Relaxed structures from a DFT study of Si on Al's site at the threading edge (a-type) dislocation in AlN (P63mc)

They can include metastable forms and reference structures, such as a clean host or a free molecule. Learned potentials proposed many of the starting structures, and made any amorphous part.

The defect in the dipole's cell (Al339N340Si, charge -1), relaxed in r2SCAN:
680
Lattice="26.4386 0 -0.0002 1.6211 26.9622 -0.0001 0 0 9.9566" pbc="T T T"
Al 19.845 22.099 0.048
Al 18.724 24.702 0.004
N 8.993 9.064 1.823
N 22.226 16.224 1.827
N 23.613 18.932 1.769
N 21.024 19.19 1.823
N 19.938 21.988 1.821
N 22.161 0.138 1.901
N 18.893 0.19 1.902
N 25.466 0.247 1.897
N 2.354 0.424 1.896
N 15.563 0.39 1.903
N 5.673 0.6 1.898
N 12.245 0.587 1.901
N 8.96 0.678 1.901
N 20.551 2.819 1.897
N 23.781 2.823 1.897
N 0.616 2.928 1.897
N 17.307 2.909 1.9
N 3.933 3.1 1.899
N 14 3.096 1.902
N 7.294 3.31 1.902
N 10.645 3.313 1.904
N 18.998 5.526 1.896
N 22.174 5.48 1.893
N 25.358 5.515 1.895
N 2.145 5.638 1.899
N 15.794 5.652 1.902
N 5.44 5.854 1.907
N 12.507 5.875 1.91
N 8.978 6.255 1.935
N 20.658 8.196 1.886
N 23.72 8.182 1.885
N 17.62 8.302 1.887
N 26.774 8.265 1.886
N 3.34 8.448 1.882
N 14.637 8.487 1.884
N 6.221 8.737 1.859
N 11.768 8.767 1.859
N 22.199 10.888 1.877
N 25.185 10.929 1.877
N 19.223 10.977 1.878
N 1.697 11.101 1.879
N 16.289 11.169 1.881
N 4.6 11.356 1.874
N 13.386 11.396 1.874
N 7.494 11.615 1.86
N 10.489 11.627 1.86
N 20.735 13.632 1.869
N 23.687 13.586 1.869
N 26.611 13.752 1.872
N 17.832 13.859 1.876
N 3.074 14.007 1.877
N 14.915 14.063 1.877
N 5.998 14.227 1.873
N 11.986 14.25 1.873
N 8.992 14.308 1.871
N 25.114 16.372 1.862
N 19.37 16.539 1.866
N 1.551 16.664 1.875
N 16.444 16.741 1.876
N 4.488 16.869 1.877
N 13.495 16.904 1.877
N 7.481 16.978 1.877
N 10.498 16.988 1.878
N 26.384 19.307 1.874
N 18.061 19.4 1.869
N 2.893 19.503 1.876
N 5.918 19.627 1.881
N 15.077 19.555 1.879
N 8.979 19.678 1.882
N 12.041 19.653 1.882
N 24.128 21.789 1.85
N 27.42 22.045 1.878
N 4.193 22.213 1.886
N 16.827 22.15 1.878
N 7.373 22.314 1.888
N 10.533 22.339 1.889
N 13.682 22.282 1.888
N 22.135 24.388 1.912
N 25.511 24.513 1.896
N 2.414 24.719 1.892
N 18.722 24.664 1.911
N 15.421 24.85 1.896
N 5.701 24.885 1.893
N 8.948 24.978 1.895
N 12.176 24.967 1.896
Al 22.161 1.947 2.476
Al 18.915 1.995 2.477
Al 25.435 2.043 2.476
Al 2.307 2.212 2.477
Al 15.619 2.179 2.481
Al 5.643 2.399 2.477
Al 12.292 2.386 2.479
Al 8.97 2.489 2.478
Al 20.575 4.616 2.479
Al 23.77 4.62 2.479
Al 0.556 4.719 2.48
Al 17.371 4.706 2.481
Al 3.83 4.885 2.482
Al 14.112 4.883 2.484
Al 7.19 5.096 2.503
Al 10.755 5.103 2.503
Al 19.104 7.322 2.483
Al 22.184 7.275 2.482
Al 25.272 7.31 2.482
Al 1.905 7.427 2.485
Al 16.057 7.446 2.485
Al 4.91 7.618 2.487
Al 13.072 7.64 2.487
Al 7.745 7.924 2.492
Al 10.255 7.945 2.496
Al 20.686 9.988 2.481
Al 23.703 9.972 2.481
Al 17.698 10.1 2.482
Al 26.71 10.058 2.482
Al 3.232 10.244 2.481
Al 14.759 10.29 2.48
Al 6.134 10.513 2.477
Al 11.861 10.541 2.477
Al 8.996 10.761 2.475
Al 22.197 12.667 2.477
Al 25.19 12.71 2.479
Al 19.223 12.766 2.478
Al 1.694 12.894 2.478
Al 16.311 12.975 2.477
Al 4.601 13.145 2.478
Al 13.397 13.186 2.478
Al 7.515 13.366 2.48
Al 10.478 13.378 2.48
Al 23.698 15.349 2.474
Al 20.715 15.406 2.472
Al 26.627 15.535 2.475
Al 17.847 15.669 2.475
Al 3.079 15.802 2.477
Al 14.927 15.861 2.478
Al 6.012 16.002 2.48
Al 11.98 16.026 2.48
Al 8.994 16.079 2.48
Al 22.213 17.953 2.45
Al 25.073 18.144 2.467
Al 19.481 18.375 2.473
Al 1.479 18.461 2.477
Al 16.534 18.542 2.482
Al 4.438 18.655 2.477
Al 13.539 18.693 2.478
Al 7.462 18.759 2.478
Al 10.507 18.771 2.478
Al 22.839 20.493 2.479
Al 25.891 21.058 2.458
Al 18.387 21.18 2.476
Al 2.641 21.279 2.464
Al 15.231 21.343 2.475
Al 5.811 21.41 2.471
Al 12.098 21.44 2.475
Al 8.962 21.464 2.474
Al 20.35 23.634 2.496
Al 23.865 23.577 2.465
Al 27.238 23.821 2.465
Al 17.026 23.922 2.474
Al 4.096 23.996 2.47
Al 7.345 24.102 2.473
Al 10.561 24.128 2.474
Al 13.775 24.069 2.474
Al 22.135 26.224 2.475
Al 25.453 26.317 2.47
Al 18.807 26.433 2.487
Al 2.349 26.505 2.472
Al 15.489 26.637 2.477
Al 5.667 26.676 2.473
Al 8.951 26.775 2.474
Al 12.208 26.763 2.475
N 7.711 7.84 4.345
N 10.285 7.85 4.347
N 8.996 10.731 4.332
N 22.153 17.958 4.305
N 25.076 18.112 4.342
N 19.404 18.262 4.346
N 23.048 20.56 4.305
N 18.913 2.017 4.39
N 22.164 1.969 4.388
N 25.44 2.073 4.385
N 2.31 2.245 4.386
N 15.618 2.202 4.392
N 5.648 2.429 4.392
N 12.285 2.416 4.394
N 8.969 2.514 4.393
N 20.577 4.629 4.384
N 23.771 4.636 4.383
N 0.554 4.739 4.383
N 17.374 4.72 4.386
N 3.827 4.909 4.388
N 14.116 4.902 4.391
N 7.207 5.132 4.396
N 10.738 5.136 4.398
N 19.11 7.318 4.375
N 22.185 7.275 4.375
N 25.269 7.311 4.374
N 1.892 7.423 4.372
N 16.071 7.434 4.374
N 4.88 7.596 4.366
N 13.104 7.611 4.367
N 20.684 9.975 4.369
N 23.705 9.963 4.369
N 26.714 10.047 4.369
N 17.693 10.08 4.37
N 3.238 10.225 4.368
N 14.753 10.264 4.37
N 6.138 10.486 4.358
N 11.857 10.51 4.358
N 19.212 12.739 4.365
N 22.197 12.65 4.361
N 25.195 12.698 4.364
N 1.708 12.873 4.366
N 16.293 12.941 4.368
N 4.615 13.123 4.365
N 13.382 13.16 4.366
N 7.523 13.345 4.355
N 10.47 13.356 4.356
N 23.686 15.341 4.356
N 20.705 15.369 4.355
N 26.637 15.512 4.359
N 17.82 15.616 4.364
N 3.09 15.78 4.367
N 14.908 15.834 4.368
N 6.02 15.985 4.365
N 11.968 16.008 4.365
N 8.992 16.065 4.364
N 1.48 18.44 4.365
N 16.504 18.517 4.372
N 4.44 18.643 4.37
N 13.523 18.68 4.372
N 7.46 18.753 4.371
N 10.5 18.764 4.372
N 25.96 21.079 4.38
N 18.25 21.184 4.362
N 2.657 21.285 4.379
N 15.193 21.347 4.381
N 5.813 21.416 4.378
N 12.085 21.445 4.379
N 8.958 21.47 4.378
N 20.377 23.646 4.407
N 23.893 23.615 4.393
N 27.25 23.856 4.384
N 4.101 24.021 4.383
N 17.012 23.958 4.389
N 7.346 24.122 4.383
N 10.558 24.145 4.384
N 13.767 24.091 4.386
N 22.137 26.248 4.395
N 18.811 26.447 4.398
N 25.463 26.355 4.386
N 2.356 26.543 4.384
N 5.672 26.706 4.386
N 15.481 26.67 4.39
N 8.952 26.8 4.387
N 12.203 26.789 4.389
Al 5.429 5.863 4.943
Al 12.525 5.878 4.943
Al 8.988 6.309 4.864
Al 8.995 9.005 4.945
Al 22.193 16.267 4.935
Al 23.545 18.94 4.935
Al 20.918 19.334 4.909
Al 26.354 19.298 4.95
Al 18.083 19.399 4.947
Al 18.888 0.196 4.964
Al 22.157 0.152 4.96
Al 25.467 0.275 4.961
Al 15.572 0.394 4.966
Al 2.356 0.454 4.963
Al 5.676 0.623 4.963
Al 12.249 0.604 4.964
Al 8.963 0.695 4.963
Al 20.549 2.829 4.964
Al 23.781 2.839 4.963
Al 17.307 2.922 4.964
Al 0.615 2.952 4.963
Al 3.933 3.127 4.961
Al 14.006 3.11 4.963
Al 7.296 3.336 4.956
Al 10.648 3.334 4.957
Al 19.003 5.53 4.964
Al 22.173 5.486 4.964
Al 25.354 5.525 4.963
Al 2.135 5.65 4.959
Al 15.806 5.656 4.96
Al 20.659 8.191 4.968
Al 23.718 8.18 4.967
Al 17.624 8.291 4.968
Al 26.77 8.261 4.967
Al 3.334 8.435 4.968
Al 14.645 8.468 4.968
Al 6.225 8.704 4.959
Al 11.765 8.729 4.959
Al 22.197 10.879 4.968
Al 25.188 10.922 4.969
Al 19.215 10.962 4.968
Al 1.706 11.086 4.968
Al 16.279 11.148 4.967
Al 4.613 11.335 4.966
Al 13.376 11.372 4.966
Al 7.508 11.586 4.964
Al 10.481 11.599 4.965
Al 20.724 13.619 4.964
Al 23.682 13.584 4.963
Al 26.622 13.737 4.967
Al 17.814 13.834 4.964
Al 3.089 13.987 4.966
Al 14.904 14.044 4.966
Al 6.013 14.208 4.967
Al 11.976 14.232 4.967
Al 8.994 14.294 4.966
Al 25.112 16.364 4.958
Al 19.345 16.518 4.953
Al 1.555 16.647 4.964
Al 16.441 16.727 4.962
Al 4.495 16.854 4.968
Al 13.491 16.892 4.968
Al 7.485 16.968 4.969
Al 10.497 16.98 4.968
Al 2.881 19.495 4.967
Al 5.914 19.624 4.969
Al 15.08 19.552 4.968
Al 8.978 19.677 4.969
Al 12.042 19.651 4.969
Al 20.041 21.729 5.023
Al 24.198 21.794 4.954
Al 27.441 22.066 4.966
Al 4.195 22.227 4.966
Al 16.822 22.161 4.972
Al 7.374 22.325 4.967
Al 10.535 22.346 4.968
Al 13.682 22.29 4.97
Al 22.113 24.385 4.957
Al 25.51 24.545 4.957
Al 18.758 24.612 4.965
Al 2.414 24.75 4.963
Al 5.703 24.907 4.965
Al 15.431 24.865 4.967
Al 8.952 24.994 4.965
Al 12.18 24.982 4.966
N 6.221 8.738 6.838
N 11.768 8.767 6.838
N 8.993 9.064 6.802
N 7.494 11.615 6.839
N 10.489 11.627 6.838
N 20.745 13.648 6.845
N 23.678 13.601 6.841
N 8.991 14.309 6.85
N 22.226 16.31 6.839
N 25.113 16.369 6.834
N 23.559 18.885 6.846
N 26.362 19.308 6.837
N 18.083 19.398 6.845
N 22.163 0.139 6.877
N 18.895 0.189 6.882
N 25.465 0.245 6.876
N 2.354 0.423 6.875
N 15.564 0.387 6.879
N 5.673 0.6 6.877
N 12.245 0.586 6.88
N 8.96 0.678 6.88
N 20.552 2.819 6.875
N 23.782 2.823 6.875
N 0.616 2.928 6.875
N 17.307 2.909 6.879
N 3.933 3.1 6.877
N 14.001 3.095 6.88
N 7.294 3.31 6.88
N 10.645 3.313 6.882
N 18.999 5.526 6.874
N 22.174 5.48 6.872
N 25.358 5.516 6.873
N 2.144 5.638 6.877
N 15.794 5.652 6.88
N 5.44 5.854 6.885
N 12.507 5.875 6.888
N 8.978 6.255 6.913
N 20.659 8.197 6.864
N 23.719 8.183 6.864
N 17.621 8.303 6.865
N 26.773 8.267 6.864
N 3.339 8.448 6.861
N 14.637 8.487 6.862
N 22.199 10.892 6.855
N 25.182 10.934 6.855
N 19.226 10.981 6.857
N 1.696 11.102 6.857
N 16.289 11.169 6.86
N 4.6 11.357 6.853
N 13.387 11.396 6.853
N 26.609 13.752 6.851
N 17.833 13.856 6.857
N 3.072 14.008 6.856
N 14.917 14.063 6.855
N 5.997 14.227 6.851
N 11.987 14.25 6.851
N 19.365 16.533 6.852
N 1.547 16.667 6.854
N 16.445 16.741 6.853
N 4.487 16.869 6.855
N 13.496 16.905 6.856
N 7.481 16.978 6.856
N 10.498 16.989 6.856
N 21.075 19.085 6.902
N 2.887 19.505 6.854
N 5.915 19.627 6.859
N 15.081 19.556 6.859
N 8.978 19.678 6.861
N 12.042 19.654 6.862
N 24.094 21.756 6.885
N 20.033 21.941 6.915
N 27.413 22.041 6.874
N 16.843 22.147 6.876
N 4.191 22.212 6.868
N 7.373 22.314 6.868
N 10.534 22.338 6.869
N 13.685 22.282 6.871
N 22.137 24.394 6.884
N 25.507 24.507 6.877
N 2.413 24.718 6.872
N 18.73 24.652 6.875
N 15.425 24.848 6.877
N 5.701 24.884 6.872
N 8.948 24.978 6.874
N 12.176 24.967 6.875
Si 22.236 17.949 7.421
Al 25.091 18.128 7.444
Al 19.473 18.348 7.442
Al 1.469 18.467 7.448
Al 16.543 18.545 7.443
Al 22.625 20.517 7.392
Al 25.867 21.049 7.437
Al 18.422 21.182 7.421
Al 2.637 21.278 7.448
Al 15.238 21.342 7.448
Al 23.848 23.576 7.434
Al 20.349 23.653 7.422
Al 27.233 23.82 7.446
Al 17.037 23.924 7.443
Al 4.095 23.996 7.449
Al 22.138 26.227 7.446
Al 25.451 26.314 7.448
Al 18.808 26.429 7.445
Al 22.162 1.948 7.453
Al 18.916 1.996 7.454
Al 25.434 2.042 7.454
Al 2.306 2.212 7.455
Al 15.619 2.178 7.456
Al 5.643 2.399 7.456
Al 12.292 2.386 7.457
Al 8.97 2.489 7.457
Al 20.575 4.617 7.457
Al 23.77 4.62 7.456
Al 0.555 4.719 7.458
Al 17.371 4.706 7.459
Al 3.83 4.885 7.461
Al 14.112 4.883 7.462
Al 7.189 5.096 7.482
Al 10.755 5.103 7.481
Al 19.105 7.323 7.461
Al 22.184 7.275 7.46
Al 25.272 7.311 7.46
Al 1.905 7.428 7.463
Al 16.057 7.447 7.464
Al 4.91 7.618 7.465
Al 13.072 7.64 7.466
Al 7.745 7.925 7.47
Al 10.255 7.945 7.474
Al 20.687 9.989 7.459
Al 23.702 9.973 7.459
Al 17.7 10.102 7.46
Al 26.708 10.06 7.459
Al 3.231 10.244 7.459
Al 14.76 10.29 7.458
Al 6.133 10.514 7.455
Al 11.861 10.541 7.455
Al 8.996 10.762 7.454
Al 22.198 12.67 7.456
Al 25.184 12.714 7.454
Al 19.229 12.771 7.455
Al 1.692 12.894 7.457
Al 16.311 12.974 7.456
Al 4.6 13.146 7.456
Al 13.398 13.186 7.455
Al 7.514 13.366 7.458
Al 10.478 13.378 7.458
Al 20.708 15.413 7.454
Al 23.708 15.353 7.452
Al 26.627 15.534 7.453
Al 17.841 15.665 7.45
Al 3.077 15.804 7.455
Al 14.927 15.863 7.453
Al 6.011 16.002 7.458
Al 11.98 16.027 7.457
Al 8.994 16.079 7.458
Al 4.434 18.655 7.454
Al 13.542 18.693 7.454
Al 7.461 18.76 7.456
Al 10.508 18.771 7.456
Al 5.81 21.409 7.451
Al 12.1 21.44 7.454
Al 8.962 21.464 7.454
Al 7.345 24.102 7.452
Al 10.561 24.128 7.453
Al 13.777 24.069 7.452
Al 2.348 26.504 7.451
Al 15.49 26.636 7.453
Al 5.667 26.675 7.452
Al 8.951 26.775 7.453
Al 12.208 26.763 7.454
N 22.24 17.861 9.175
N 4.88 7.595 9.344
N 13.104 7.613 9.346
N 7.712 7.84 9.323
N 10.285 7.851 9.325
N 20.684 9.976 9.347
N 23.706 9.962 9.347
N 26.716 10.044 9.346
N 17.693 10.082 9.348
N 3.238 10.225 9.346
N 14.755 10.268 9.348
N 6.138 10.486 9.336
N 11.857 10.511 9.336
N 8.997 10.732 9.311
N 19.213 12.742 9.34
N 22.198 12.65 9.34
N 25.201 12.69 9.338
N 1.71 12.873 9.344
N 16.298 12.95 9.347
N 4.616 13.123 9.343
N 13.384 13.162 9.344
N 7.523 13.345 9.334
N 10.471 13.356 9.334
N 23.715 15.314 9.321
N 20.707 15.368 9.324
N 26.64 15.514 9.337
N 17.837 15.641 9.341
N 3.092 15.781 9.344
N 14.915 15.838 9.345
N 6.021 15.986 9.343
N 11.97 16.009 9.343
N 8.993 16.066 9.342
N 25.086 18.113 9.306
N 19.484 18.333 9.335
N 1.473 18.442 9.34
N 16.535 18.52 9.342
N 4.436 18.644 9.347
N 13.535 18.68 9.349
N 7.46 18.754 9.349
N 10.504 18.764 9.35
N 22.655 20.541 9.322
N 18.365 21.164 9.34
N 18.913 2.027 9.367
N 22.166 1.974 9.365
N 25.439 2.07 9.364
N 2.309 2.243 9.365
N 15.614 2.213 9.368
N 5.648 2.428 9.37
N 12.285 2.417 9.372
N 8.969 2.513 9.372
N 20.577 4.632 9.362
N 23.772 4.637 9.361
N 0.554 4.738 9.362
N 17.374 4.724 9.364
N 3.827 4.908 9.366
N 14.114 4.906 9.369
N 7.207 5.131 9.374
N 10.737 5.136 9.376
N 19.11 7.32 9.353
N 22.185 7.276 9.353
N 25.27 7.311 9.352
N 1.893 7.422 9.35
N 16.071 7.436 9.352
N 25.85 21.046 9.358
N 2.628 21.281 9.359
N 15.228 21.34 9.355
N 5.806 21.416 9.357
N 12.096 21.443 9.357
N 8.959 21.469 9.357
N 23.848 23.61 9.361
N 20.359 23.763 9.356
N 27.23 23.844 9.361
N 4.095 24.017 9.361
N 17.03 23.956 9.367
N 7.345 24.12 9.361
N 10.56 24.144 9.362
N 13.773 24.087 9.364
N 22.139 26.268 9.372
N 25.456 26.347 9.365
N 2.351 26.536 9.363
N 18.802 26.486 9.364
N 5.671 26.704 9.365
N 15.483 26.67 9.368
N 8.952 26.798 9.366
N 12.204 26.787 9.367
Al 8.988 6.309 9.842
Al 18.888 0.214 9.941
Al 22.158 0.161 9.94
Al 25.463 0.27 9.939
Al 15.563 0.414 9.946
Al 2.353 0.45 9.941
Al 5.675 0.622 9.941
Al 12.248 0.604 9.943
Al 8.963 0.694 9.941
Al 20.55 2.834 9.942
Al 23.782 2.841 9.941
Al 17.306 2.927 9.942
Al 0.615 2.95 9.941
Al 3.932 3.125 9.94
Al 14.003 3.116 9.941
Al 7.296 3.335 9.934
Al 10.647 3.335 9.935
Al 19.003 5.532 9.942
Al 22.174 5.487 9.943
Al 25.354 5.525 9.941
Al 2.135 5.649 9.938
Al 15.805 5.659 9.938
Al 5.429 5.862 9.921
Al 12.524 5.88 9.921
Al 20.658 8.192 9.946
Al 23.718 8.179 9.946
Al 17.624 8.293 9.946
Al 26.771 8.26 9.946
Al 3.334 8.435 9.946
Al 14.645 8.471 9.946
Al 6.225 8.704 9.937
Al 11.765 8.73 9.938
Al 8.995 9.005 9.923
Al 22.197 10.877 9.948
Al 25.191 10.917 9.947
Al 19.215 10.964 9.947
Al 1.707 11.086 9.946
Al 16.281 11.152 9.945
Al 4.614 11.335 9.944
Al 13.377 11.374 9.945
Al 7.508 11.587 9.942
Al 10.481 11.599 9.943
Al 20.723 13.614 9.948
Al 23.692 13.567 9.95
Al 26.623 13.737 9.945
Al 17.82 13.844 9.942
Al 3.09 13.988 9.944
Al 14.904 14.045 9.945
Al 6.014 14.208 9.945
Al 11.977 14.232 9.946
Al 8.995 14.294 9.944
Al 22.223 16.19 9.932
Al 25.115 16.361 9.947
Al 19.365 16.527 9.942
Al 1.558 16.647 9.942
Al 16.443 16.728 9.945
Al 4.496 16.854 9.947
Al 13.493 16.891 9.947
Al 7.486 16.968 9.947
Al 10.499 16.979 9.947
Al 23.57 18.946 9.882
Al 21.065 19.137 9.935
Al 2.876 19.493 9.947
Al 15.094 19.545 9.948
Al 5.912 19.623 9.948
Al 12.048 19.649 9.948
Al 8.98 19.677 9.947
Al 24.055 21.782 9.904
Al 27.389 22.051 9.935
Al 4.181 22.223 9.943
Al 16.844 22.155 9.948
Al 7.372 22.323 9.945
Al 10.539 22.345 9.946
Al 13.697 22.285 9.946
Al 22.117 24.429 9.945
Al 25.494 24.533 9.937
Al 2.405 24.741 9.941
Al 5.7 24.904 9.943
Al 15.433 24.864 9.946
Al 8.952 24.993 9.943
Al 12.183 24.979 9.944
Al 26.351 19.286 9.95
Al 18.092 19.387 9.955
